Relaxed structures from a DFT study of gaseous Ta(SH)5; name: pentakis(sulfanyl)tantalum

They can include metastable forms and fragments. An ion may have rearranged or come apart. Learned potentials proposed many of the starting structures.

The neutral form of Ta(SH)5 (5 H, 5 S and 1 Ta atoms, singlet), relaxed in ωB97X-D3(BJ):
11
pbc="F F F"
Ta 0.076 0.07 0.102
S -0.149 0.489 -2.2
H -0.896 -0.609 -2.398
S -1.899 -1.18 0.604
H -2.739 -0.24 0.14
S 2.137 1.211 0.428
H 2.766 0.551 -0.559
S 1.248 -1.912 0.688
H 0.313 -2.813 0.356
S -0.838 1.706 1.565
H -0.019 2.727 1.275

The cation of Ta(SH)5 (5 H, 5 S and 1 Ta atoms, charge +1, doublet), relaxed in ωB97X-D3(BJ):
11
pbc="F F F"
Ta 0.242 -0.185 0.002
S 1.868 1.323 0.638
H 1.386 2.279 -0.184
S 0.057 -0.551 -2.266
H -0.062 0.767 -2.531
S 1.205 -2.17 0.682
H 2.268 -1.953 -0.125
S -1.775 1.234 0.195
H -1.437 1.842 1.342
S -1.504 -0.998 1.6
H -2.248 -1.588 0.647

The anion of Ta(SH)5 (5 H, 5 S and 1 Ta atoms, charge -1, doublet), relaxed in ωB97X-D3(BJ):
11
pbc="F F F"
Ta 0.084 0.067 -0.048
S -0.113 0.435 -2.414
H -1.231 -0.298 -2.507
S -1.931 -1.267 0.306
H -2.85 -0.316 0.536
S 2.149 1.323 0.16
H 3.063 0.387 -0.139
S 1.362 -1.874 0.585
H 0.398 -2.802 0.682
S -0.958 1.721 1.359
H 0.027 2.624 1.482
